Relaxed structures: P63/mmc CuAlO2(10-10) on P63/mmc MoSe2(0001)

2 cells of CuAlO2(10-10) on 7 of MoSe2(0001), with [1-210] along [1-100]; the film is strained by +2.5% and +1.2% in the plane and −0.9% along its normal. The learned potential PET-MAD placed the film on the substrate, for up to three pairs of terminations. DFT then relaxed up to 6 Å on each side of the interface, with the rest of the substrate held and the rest of the film rigid, and the same atoms of each slab alone.

The interface (32 Al, 32 Cu, 28 Mo, 64 O and 56 Se atoms), relaxed in r2SCAN+rVV10:
212
Lattice="0 5.733 0 -11.5849 -2.8665 0 0 0 57.6" pbc="T T F"
Se -9.925 -1.911 6.656
Se -11.58 0.955 6.656
Se -8.27 0.955 6.656
Se -4.96 0.955 6.656
Se -1.65 0.955 6.656
Se -6.615 3.822 6.656
Se -3.305 3.822 6.656
Mo -11.582 -0.956 8.311
Mo -8.272 -0.956 8.311
Mo -4.962 -0.956 8.311
Mo -9.927 1.91 8.311
Mo -6.617 1.91 8.311
Mo -3.307 1.91 8.311
Mo -1.652 4.777 8.311
Se -9.928 -1.912 9.96
Se -11.583 0.954 9.96
Se -8.273 0.954 9.96
Se -4.963 0.954 9.96
Se -1.653 0.954 9.96
Se -6.617 3.821 9.96
Se -3.308 3.821 9.96
Se -8.275 -0.956 13.245
Se -4.965 -0.956 13.245
Se -9.93 1.911 13.245
Se -6.62 1.911 13.245
Se -3.31 1.911 13.245
Se 0 1.911 13.245
Se -1.655 4.777 13.245
Mo -9.93 -1.911 14.904
Mo -8.275 0.955 14.904
Mo -4.965 0.956 14.904
Mo -1.655 0.956 14.904
Mo -6.62 3.822 14.904
Mo -3.31 3.822 14.904
Mo 0 3.822 14.904
Se -8.275 -0.956 16.563
Se -4.965 -0.956 16.563
Se -9.93 1.911 16.563
Se -6.62 1.911 16.563
Se -3.31 1.911 16.563
Se 0 1.911 16.563
Se -1.655 4.777 16.563
Se -9.93 -1.911 19.808
Se -8.275 0.955 19.808
Se -4.965 0.956 19.808
Se -1.655 0.956 19.808
Se -6.62 3.822 19.808
Se -3.31 3.822 19.808
Se 0 3.822 19.808
Mo -8.275 -0.956 21.467
Mo -4.965 -0.956 21.467
Mo -9.93 1.911 21.467
Mo -6.62 1.911 21.467
Mo -3.31 1.911 21.467
Mo 0 1.911 21.467
Mo -1.655 4.777 21.467
Se -9.93 -1.911 23.126
Se -8.275 0.955 23.126
Se -4.965 0.956 23.126
Se -1.655 0.956 23.126
Se -6.62 3.822 23.126
Se -3.31 3.822 23.126
Se 0 3.822 23.126
Se -9.931 1.91 26.346
Se -0.009 1.914 26.347
Se -8.262 -0.951 26.351
Se -4.965 -0.946 26.383
Se -6.607 1.913 26.376
Se -3.321 1.915 26.382
Se -1.673 4.782 26.364
Mo -9.93 -1.908 27.993
Mo -8.278 0.962 28.012
Mo -1.656 0.961 28.02
Mo -6.619 3.824 28.027
Mo -3.317 3.824 28.036
Mo -0.005 3.827 28.005
Mo -4.965 0.958 28.05
Se -8.284 -0.948 29.645
Se -4.973 -0.958 29.705
Se -11.565 -0.948 29.652
Se -9.945 1.917 29.663
Se -6.635 1.913 29.695
Se -3.296 1.912 29.704
Se -1.657 4.784 29.666
Cu -10.439 -2.394 32.361
Cu -10.44 0.477 32.356
O -8.566 0.475 32.377
O -0.729 0.473 32.375
O -8.563 3.337 32.372
O -0.73 3.339 32.373
Al -7.763 -0.96 33.145
Al -7.755 1.906 33.14
Al -1.534 1.907 33.143
Al -1.533 4.773 33.144
O -6.569 0.47 33.828
O -2.723 0.474 33.827
O -6.57 3.341 33.829
O -2.724 3.339 33.828
Cu -4.646 0.47 33.936
Cu -4.647 3.343 33.936
Cu -10.44 -0.959 34.808
O -8.535 -0.959 34.81
Cu -10.438 1.908 34.808
O -8.533 1.908 34.81
O -0.76 1.906 34.811
O -0.758 4.772 34.812
Al -7.517 0.475 35.553
Al -1.777 0.473 35.555
Al -7.517 3.34 35.553
Al -1.777 3.339 35.555
O -6.54 -0.96 36.352
Cu -4.647 -0.959 36.35
O -6.539 1.906 36.352
Cu -4.648 1.907 36.352
O -2.756 1.906 36.353
O -2.756 4.773 36.353
Cu -10.439 -2.392 37.18
Cu -10.439 0.475 37.18
O -8.518 0.477 37.183
O -0.774 0.474 37.184
O -8.518 3.342 37.184
O -0.774 3.341 37.184
Al -7.543 -0.959 37.99
Al -7.543 1.908 37.99
Al -1.751 1.908 37.991
Al -1.751 4.775 37.991
O -6.553 0.466 38.802
Cu -4.647 0.475 38.804
O -2.739 0.485 38.802
O -6.553 3.333 38.802
Cu -4.647 3.341 38.804
O -2.739 3.352 38.802
Cu -10.44 -0.959 39.612
O -8.533 -0.948 39.612
Cu -10.44 1.908 39.612
O -8.533 1.918 39.612
O -0.761 1.9 39.613
O -0.761 4.766 39.613
Al -7.543 0.475 40.423
Al -1.751 0.475 40.424
Al -7.543 3.341 40.423
Al -1.751 3.341 40.424
O -6.553 -0.967 41.235
Cu -4.647 -0.959 41.237
O -6.553 1.9 41.235
Cu -4.647 1.908 41.237
O -2.739 1.918 41.235
O -2.739 4.785 41.235
Cu -10.44 -2.392 42.045
Cu -10.44 0.474 42.045
O -8.533 0.485 42.045
O -0.761 0.466 42.046
O -0.761 3.333 42.046
O -8.533 3.352 42.045
Al -7.543 -0.959 42.856
Al -7.543 1.908 42.856
Al -1.751 1.908 42.856
Al -1.751 4.775 42.856
O -6.553 0.466 43.668
Cu -4.647 0.475 43.67
O -2.739 0.485 43.668
O -6.553 3.333 43.668
Cu -4.647 3.341 43.67
O -2.739 3.352 43.668
Cu -10.44 -0.959 44.477
O -8.533 -0.948 44.478
Cu -10.44 1.908 44.477
O -8.533 1.918 44.478
O -0.761 1.9 44.479
O -0.761 4.766 44.479
Al -7.543 0.475 45.288
Al -1.751 0.475 45.289
Al -7.543 3.341 45.288
Al -1.751 3.341 45.289
O -6.567 -0.959 46.097
Cu -4.647 -0.959 46.101
O -6.567 1.907 46.097
Cu -4.647 1.907 46.101
O -2.726 1.909 46.097
O -2.726 4.775 46.097
Cu -10.438 -2.393 46.939
Cu -10.438 0.473 46.939
O -8.547 0.476 46.93
O -0.744 0.474 46.93
O -8.547 3.342 46.93
O -0.744 3.34 46.93
Al -7.568 -0.959 47.729
Al -7.568 1.908 47.729
Al -1.725 1.908 47.729
Al -1.725 4.775 47.729
O -6.548 0.474 48.469
Cu -4.645 0.473 48.473
O -2.743 0.475 48.47
O -6.548 3.34 48.469
Cu -4.645 3.339 48.473
O -2.743 3.341 48.47
Cu -10.438 -0.963 49.347
Cu -10.438 1.904 49.347
O -8.51 -0.958 49.464
O -8.51 1.909 49.464
O -0.78 1.906 49.464
O -0.78 4.773 49.464
Al -7.307 0.475 50.15
Al -7.307 3.341 50.15
Al -1.983 0.476 50.151
Al -1.983 3.343 50.151
O -6.52 -0.959 50.934
Cu -4.646 -0.96 50.937
O -6.52 1.907 50.934
Cu -4.646 1.907 50.937
O -2.772 1.909 50.934
O -2.772 4.775 50.934

The strained slab of P63/mmc CuAlO2(10-10) alone (32 Al, 32 Cu and 64 O atoms), relaxed in r2SCAN+rVV10:
128
Lattice="0 5.733 0 -11.5849 -2.8665 0 0 0 32" pbc="T T F"
Cu -10.44 -2.394 6.735
Cu -10.44 0.472 6.735
O -8.565 0.473 6.713
O -0.729 0.472 6.714
O -8.565 3.339 6.713
O -0.729 3.339 6.714
Al -7.783 -0.961 7.501
Al -7.783 1.906 7.501
Al -1.512 1.906 7.502
Al -1.512 4.772 7.502
O -6.575 0.472 8.185
O -2.72 0.472 8.185
O -6.575 3.339 8.185
O -2.72 3.339 8.185
Cu -4.647 0.472 8.318
Cu -4.647 3.339 8.318
Cu -10.44 -0.961 9.172
O -8.537 -0.961 9.173
Cu -10.44 1.905 9.172
O -8.537 1.906 9.173
O -0.758 1.906 9.174
O -0.758 4.772 9.174
Al -7.515 0.472 9.911
Al -1.78 0.473 9.912
Al -7.515 3.339 9.911
Al -1.78 3.339 9.912
O -6.539 -0.961 10.712
Cu -4.648 -0.961 10.711
O -6.539 1.905 10.712
Cu -4.648 1.906 10.711
O -2.758 1.907 10.712
O -2.758 4.773 10.712
Cu -10.441 -2.394 11.538
Cu -10.441 0.473 11.538
O -8.519 0.474 11.542
O -0.778 0.472 11.543
O -8.519 3.34 11.542
O -0.778 3.338 11.543
Al -7.545 -0.961 12.35
Al -7.545 1.906 12.35
Al -1.753 1.906 12.351
Al -1.753 4.773 12.351
O -6.555 0.464 13.162
Cu -4.649 0.473 13.164
O -2.741 0.483 13.162
O -6.555 3.331 13.162
Cu -4.649 3.339 13.164
O -2.741 3.35 13.162
Cu -10.441 -0.961 13.972
O -8.534 -0.95 13.972
Cu -10.441 1.906 13.972
O -8.534 1.916 13.972
O -0.763 1.898 13.973
O -0.763 4.764 13.973
Al -7.545 0.473 14.782
Al -1.753 0.473 14.783
Al -7.545 3.339 14.782
Al -1.753 3.339 14.783
O -6.555 -0.969 15.595
Cu -4.649 -0.961 15.597
O -6.555 1.898 15.595
Cu -4.649 1.906 15.597
O -2.741 1.916 15.595
O -2.741 4.783 15.595
Cu -10.441 -2.394 16.404
Cu -10.441 0.472 16.404
O -8.534 0.483 16.405
O -0.763 0.464 16.406
O -8.534 3.35 16.405
O -0.763 3.331 16.406
Al -7.545 -0.961 17.215
Al -7.545 1.906 17.215
Al -1.753 1.906 17.216
Al -1.753 4.773 17.216
O -6.555 0.464 18.027
Cu -4.649 0.473 18.03
O -2.741 0.483 18.027
O -6.555 3.331 18.027
Cu -4.649 3.339 18.03
O -2.741 3.35 18.027
Cu -10.441 -0.961 18.837
O -8.534 -0.95 18.838
Cu -10.441 1.906 18.837
O -8.534 1.916 18.838
O -0.763 1.898 18.838
O -0.763 4.764 18.838
Al -7.545 0.473 19.648
Al -1.753 0.473 19.649
Al -7.545 3.339 19.648
Al -1.753 3.339 19.649
O -6.569 -0.961 20.457
Cu -4.649 -0.962 20.461
O -6.569 1.905 20.457
Cu -4.649 1.905 20.461
O -2.728 1.907 20.457
O -2.728 4.773 20.457
Cu -10.44 -2.396 21.299
Cu -10.44 0.471 21.299
O -8.549 0.474 21.29
O -0.746 0.472 21.289
O -8.549 3.34 21.29
O -0.746 3.338 21.289
Al -7.569 -0.961 22.089
Al -7.569 1.906 22.089
Al -1.727 1.906 22.088
Al -1.727 4.773 22.088
O -6.549 0.472 22.829
Cu -4.647 0.471 22.832
O -2.744 0.473 22.829
O -6.549 3.338 22.829
Cu -4.647 3.337 22.832
O -2.744 3.339 22.829
Cu -10.439 -0.965 23.706
Cu -10.439 1.902 23.706
O -8.511 -0.96 23.824
O -8.511 1.907 23.824
O -0.782 1.904 23.824
O -0.782 4.771 23.824
Al -7.309 0.473 24.509
Al -1.985 0.474 24.51
Al -7.309 3.339 24.509
Al -1.985 3.341 24.51
O -6.522 -0.961 25.294
Cu -4.648 -0.962 25.297
O -6.522 1.905 25.294
Cu -4.648 1.905 25.297
O -2.774 1.907 25.294
O -2.774 4.773 25.294
